Relaxed surfaces of Au2PdNb3Pt6 (Cm)

Miller indices refer to the conventional cell with roughly a = 4.9 Å, b = 8.5 Å, c = 18.6 Å, beta = 94.2°. A slab's termination, or an adsorbate's site, needn't be the most stable one. Unless it was free, the lattice is the bulk crystal's, which may come from another functional.

A (001) slab (4 Au, 6 Nb, 2 Pd and 12 Pt atoms), relaxed in r2SCAN with the first 12 atoms held:
24
Lattice="4.8753 0 0 2.4376 4.2656 0 0 0 30.8982" pbc="T T F"
Nb 4.203 0 11.992
Pt 1.762 1.39 11.957
Pt 4.2 2.876 11.957
Nb 0.955 0 14.267
Pt 3.385 1.404 14.253
Pt 5.823 2.861 14.253
Nb 2.535 0 16.537
Pt 4.975 1.405 16.551
Pt 2.537 2.861 16.551
Nb 4.139 0 18.813
Pt 1.71 1.39 18.85
Pt 4.148 2.876 18.85
Au 0.817 0 7.314
Pd 3.241 1.396 7.439
Pd 5.679 2.869 7.439
Nb 2.419 0 9.585
Pt 4.914 1.412 9.742
Pt 2.477 2.853 9.742
Pt 3.468 1.407 21.07
Pt 5.906 2.859 21.07
Nb 1.089 0 21.172
Au 2.662 0 23.526
Au 5.125 1.408 23.545
Au 2.687 2.858 23.545
